Relaxed surfaces of NMo2 (I41/amd)

Miller indices refer to the conventional cell with roughly a = 4.2 Å, c = 8.0 Å. A slab's termination, or an adsorbate's site, needn't be the most stable one. Unless it was free, the lattice is the bulk crystal's, which may come from another functional.

A (001) slab (12 Mo and 6 N atoms), relaxed in RPBE with the first 6 atoms held:
18
Lattice="4.271 0 0 0 4.271 0 0 0 24.8376" pbc="T T F"
Mo 2.135 0 11.326
N 2.135 2.135 11.41
Mo 0 2.135 11.494
Mo 0 0 13.343
N 2.135 0 13.428
Mo 2.135 2.135 13.512
N 0 0 7.101
Mo 0 2.135 7.397
Mo 2.135 0 7.482
Mo 2.135 2.135 9.197
Mo 0 0 9.29
N 0 2.135 9.402
N 0 0 15.436
Mo 0 2.135 15.547
Mo 2.135 0 15.641
Mo 0 0 17.44
Mo 2.135 2.135 17.355
N 0 2.135 17.736

A (001) slab (12 Mo and 6 N atoms), relaxed in RPBE with the first 9 atoms held:
18
Lattice="4.271 0 0 0 4.271 0 0 0 24.8376" pbc="T T F"
N 0 0 5.851
Mo 0 2.135 6.147
Mo 2.135 0 6.232
Mo 2.135 2.135 7.947
Mo 0 0 8.04
N 0 2.135 8.152
Mo 2.135 0 10.076
Mo 0 2.135 10.244
N 2.135 2.135 10.16
Mo 0 0 11.962
N 2.135 0 12.217
Mo 2.135 2.135 12.21
N 0 0 14.104
Mo 0 2.135 14.255
Mo 2.135 0 14.382
Mo 0 0 16.135
Mo 2.135 2.135 16.066
N 0 2.135 16.444

A (001) slab with H added as an adsorbate (1 H, 24 Mo and 12 N atoms), relaxed in RPBE with the first 18 atoms held:
37
Lattice="4.271 4.271 0 -4.271 4.271 0 0 0 24.8376" pbc="T T F"
N 0 0 5.851
N 0 4.271 5.851
Mo 0 2.135 6.147
Mo 0 6.406 6.147
Mo -2.135 4.271 6.232
Mo 2.135 4.271 6.232
Mo -2.135 2.135 7.947
Mo 2.135 2.135 7.947
Mo 0 0 8.04
Mo 0 4.271 8.04
N 0 2.135 8.152
N 0 6.406 8.152
Mo -2.135 4.271 10.076
Mo 2.135 4.271 10.076
N -2.135 2.135 10.16
Mo 0 2.135 10.244
N 2.135 2.135 10.16
Mo 0 6.406 10.244
Mo 0 0 11.966
Mo 0 4.271 11.966
Mo -2.135 2.135 12.218
Mo 2.135 2.135 12.216
N -2.135 4.272 12.217
N 2.135 4.27 12.217
N 0 0 14.092
N 0 4.271 14.092
Mo -0.008 2.135 14.228
Mo 0.008 6.406 14.228
Mo -2.135 4.249 14.378
Mo 2.135 4.293 14.378
Mo 0 0 16.119
Mo -2.135 2.135 16.07
Mo 2.135 2.135 16.126
Mo 0 4.271 16.119
N -0.024 2.135 16.396
N 0.024 6.406 16.396
H 2.135 2.135 17.863

A (001) slab with H added as an adsorbate (1 H, 24 Mo and 12 N atoms), relaxed in RPBE with the first 18 atoms held:
37
Lattice="4.271 4.271 0 -4.271 4.271 0 0 0 24.8376" pbc="T T F"
N 0 0 5.851
N 0 4.271 5.851
Mo 0 2.135 6.147
Mo 0 6.406 6.147
Mo -2.135 4.271 6.232
Mo 2.135 4.271 6.232
Mo -2.135 2.135 7.947
Mo 2.135 2.135 7.947
Mo 0 0 8.04
Mo 0 4.271 8.04
N 0 2.135 8.152
N 0 6.406 8.152
Mo -2.135 4.271 10.076
Mo 2.135 4.271 10.076
N -2.135 2.135 10.16
Mo 0 2.135 10.244
N 2.135 2.135 10.16
Mo 0 6.406 10.244
Mo 0 0 11.963
Mo 0 4.271 11.963
Mo 2.135 2.139 12.216
N -2.135 4.271 12.22
N 2.135 4.271 12.215
Mo 2.135 6.403 12.216
N 0.003 4.271 14.101
N 4.268 4.271 14.101
Mo 0 2.135 14.25
Mo 0 6.406 14.25
Mo -2.135 4.271 14.35
Mo 2.135 4.271 14.377
Mo 2.135 2.142 16.103
Mo -4.255 4.271 16.135
Mo -0.016 4.271 16.135
Mo 2.135 6.4 16.103
N 0 2.135 16.428
N 0 6.406 16.428
H -2.135 4.271 16.457

A (001) slab with N added as an adsorbate (24 Mo and 13 N atoms), relaxed in RPBE with the first 18 atoms held:
37
Lattice="4.271 4.271 0 -4.271 4.271 0 0 0 24.8376" pbc="T T F"
N 0 0 5.851
N 0 4.271 5.851
Mo 0 2.135 6.147
Mo 0 6.406 6.147
Mo -2.135 4.271 6.232
Mo 2.135 4.271 6.232
Mo -2.135 2.135 7.947
Mo 2.135 2.135 7.947
Mo 0 0 8.04
Mo 0 4.271 8.04
N 0 2.135 8.152
N 0 6.406 8.152
Mo -2.135 4.271 10.076
Mo 2.135 4.271 10.076
N -2.135 2.135 10.16
Mo 0 2.135 10.244
N 2.135 2.135 10.16
Mo 0 6.406 10.244
Mo 0 0 11.989
Mo 0.001 4.271 11.989
Mo 2.136 2.164 12.246
N -2.136 4.27 12.164
N 2.135 4.27 12.195
Mo 2.137 6.377 12.245
N 0.015 4.27 14.117
N 4.264 4.27 14.117
Mo -2.131 4.271 14.246
Mo 0.003 2.135 14.279
Mo 2.139 4.27 14.328
Mo 0.003 6.406 14.279
Mo -2.131 2.305 16.197
Mo -4.052 4.27 16.152
Mo -0.209 4.271 16.152
Mo -2.131 6.237 16.196
N 0.005 2.135 16.436
N 0.004 6.406 16.436
N -2.131 4.268 17.104

A (001) slab (24 Mo and 12 N atoms), relaxed in RPBE with the first 18 atoms held:
36
Lattice="4.271 4.271 0 -4.271 4.271 0 0 0 24.8376" pbc="T T F"
N 0 0 5.851
N 0 4.271 5.851
Mo 0 2.135 6.147
Mo 0 6.406 6.147
Mo -2.135 4.271 6.232
Mo 2.135 4.271 6.232
Mo -2.135 2.135 7.947
Mo 2.135 2.135 7.947
Mo 0 0 8.04
Mo 0 4.271 8.04
N 0 2.135 8.152
N 0 6.406 8.152
Mo -2.135 4.271 10.076
Mo 2.135 4.271 10.076
N -2.135 2.135 10.16
Mo 0 2.135 10.244
N 2.135 2.135 10.16
Mo 0 6.406 10.244
Mo -4.27 4.271 11.964
Mo -0.001 4.271 11.964
Mo -2.135 2.134 12.212
Mo 2.136 2.137 12.212
N -2.135 4.271 12.217
N 2.135 4.271 12.217
N 0 0 14.105
N 0 4.271 14.105
Mo 0 2.135 14.255
Mo -0.001 6.406 14.255
Mo -2.135 4.271 14.382
Mo 2.136 4.271 14.383
Mo -2.135 2.135 16.067
Mo -4.27 4.271 16.136
Mo 0.001 4.271 16.136
Mo -2.135 6.406 16.068
N 0 2.135 16.445
N 0.001 6.406 16.445
